Relaxed structures: AlP

In AlP, one P atom in 18 was replaced by C or Se. All runs used one cell of 36 atoms, in which the atoms and the lattice relaxed.

AlP (P63/mmc), relaxed in MS-PBEl (VASP):
{"group": "P6_3/mmc", "cell": {"a": 3.606, "c": 5.714}, "sites": [["Al", "2a", 0, 0, 0], ["P", "2c", "1/3", "2/3", 0.25]]}

C substituting for P in AlP (P63/mmc), 1 in 18, relaxed in r2SCAN (VASP):
{"group": "R3m", "cell": {"a": 10.686, "c": 17.036}, "sites": [["Al", "9b", 0.1875, 0.0938, 0.9502], ["Al", "9b", 0.1883, 0.0942, 0.1031], ["Al", "9b", 0.2177, 0.1089, 0.4443], ["Al", "9b", 0.2193, 0.1097, 0.6123], ["Al", "9b", 0.2208, 0.4417, 0.9423], ["Al", "9b", 0.2211, 0.4422, 0.4475], ["C", "3a", 0, 0, 0.0281], ["P", "3a", 0, 0, 0.358], ["P", "3a", 0, 0, 0.6966], ["P", "9b", 0.11, 0.555, 0.1963], ["P", "9b", 0.1108, 0.5554, 0.5276], ["P", "9b", 0.111, 0.2219, 0.1931], ["P", "18c", 0.0005, 0.331, 0.0279]]}

C substituting for P in AlP (P63/mmc), 1 in 18, relaxed in PBEsol (VASP):
{"group": "R3m", "cell": {"a": 10.628, "c": 17.156}, "sites": [["Al", "9b", 0.1883, 0.0941, 0.6164], ["Al", "9b", 0.189, 0.0945, 0.7694], ["Al", "9b", 0.2177, 0.1088, 0.1117], ["Al", "9b", 0.2201, 0.11, 0.2792], ["Al", "9b", 0.2209, 0.4418, 0.1135], ["Al", "9b", 0.2211, 0.4421, 0.6091], ["C", "3a", 0, 0, 0.6941], ["P", "3a", 0, 0, 0.0256], ["P", "3a", 0, 0, 0.3634], ["P", "9b", 0.1087, 0.5543, 0.8642], ["P", "9b", 0.1091, 0.5546, 0.1929], ["P", "9b", 0.111, 0.222, 0.8601], ["P", "18c", 0.0007, 0.331, 0.6946]]}

C substituting for P in AlP (P63/mmc), 1 in 18, relaxed in MS-PBEl (VASP):
{"group": "R3m", "cell": {"a": 10.73, "c": 17.071}, "sites": [["Al", "9b", 0.1872, 0.0936, 0.9501], ["Al", "9b", 0.1884, 0.0942, 0.1032], ["Al", "9b", 0.2175, 0.1088, 0.4442], ["Al", "9b", 0.2194, 0.1097, 0.6125], ["Al", "9b", 0.2207, 0.4415, 0.9421], ["Al", "9b", 0.2209, 0.4419, 0.4476], ["C", "3a", 0, 0, 0.0282], ["P", "3a", 0, 0, 0.3576], ["P", "3a", 0, 0, 0.6968], ["P", "9b", 0.1101, 0.555, 0.1964], ["P", "9b", 0.1107, 0.5554, 0.5273], ["P", "9b", 0.1111, 0.2221, 0.1932], ["P", "18c", 0.0007, 0.331, 0.0279]]}

Se substituting for P in AlP (P63/mmc), 1 in 18, relaxed in r2SCAN (VASP):
{"group": "R3m", "cell": {"a": 10.778, "c": 17.278}, "sites": [["Al", "9b", 0.2161, 0.4321, 0.608], ["Al", "9b", 0.2165, 0.4331, 0.7822], ["Al", "9b", 0.2206, 0.1103, 0.7763], ["Al", "9b", 0.2208, 0.1104, 0.2792], ["Al", "9b", 0.2215, 0.4429, 0.1106], ["Al", "9b", 0.2221, 0.4442, 0.2768], ["P", "3a", 0, 0, 0.3611], ["P", "3a", 0, 0, 0.6933], ["P", "9b", 0.1094, 0.2189, 0.8638], ["P", "9b", 0.1102, 0.2203, 0.5253], ["P", "9b", 0.1111, 0.2221, 0.1943], ["P", "18c", 0.0003, 0.335, 0.3611], ["Se", "3a", 0, 0, 0.0292]]}

Se substituting for P in AlP (P63/mmc), 1 in 18, relaxed in PBEsol (VASP):
{"group": "R3m", "cell": {"a": 10.751, "c": 17.311}, "sites": [["Al", "9b", 0.2161, 0.4322, 0.6084], ["Al", "9b", 0.2166, 0.4332, 0.7819], ["Al", "9b", 0.2204, 0.1102, 0.7766], ["Al", "9b", 0.2208, 0.1104, 0.279], ["Al", "9b", 0.2214, 0.4427, 0.1105], ["Al", "9b", 0.2221, 0.4442, 0.2767], ["P", "3a", 0, 0, 0.3613], ["P", "3a", 0, 0, 0.6932], ["P", "9b", 0.1093, 0.2186, 0.864], ["P", "9b", 0.1101, 0.2202, 0.5251], ["P", "9b", 0.111, 0.2219, 0.1942], ["P", "18c", 0.0005, 0.3348, 0.3612], ["Se", "3a", 0, 0, 0.0291]]}

Se substituting for P in AlP (P63/mmc), 1 in 18, relaxed in MS-PBEl (VASP):
{"group": "R3m", "cell": {"a": 10.814, "c": 17.327}, "sites": [["Al", "9b", 0.216, 0.4321, 0.2748], ["Al", "9b", 0.2165, 0.433, 0.4488], ["Al", "9b", 0.2204, 0.1102, 0.4429], ["Al", "9b", 0.2207, 0.1103, 0.9459], ["Al", "9b", 0.2214, 0.4429, 0.7773], ["Al", "9b", 0.2221, 0.4442, 0.9434], ["P", "3a", 0, 0, 0.0278], ["P", "3a", 0, 0, 0.3599], ["P", "9b", 0.1094, 0.2188, 0.5307], ["P", "9b", 0.1102, 0.2203, 0.1918], ["P", "9b", 0.1111, 0.2221, 0.8609], ["P", "18c", 0.0005, 0.3351, 0.0278], ["Se", "3a", 0, 0, 0.696]]}
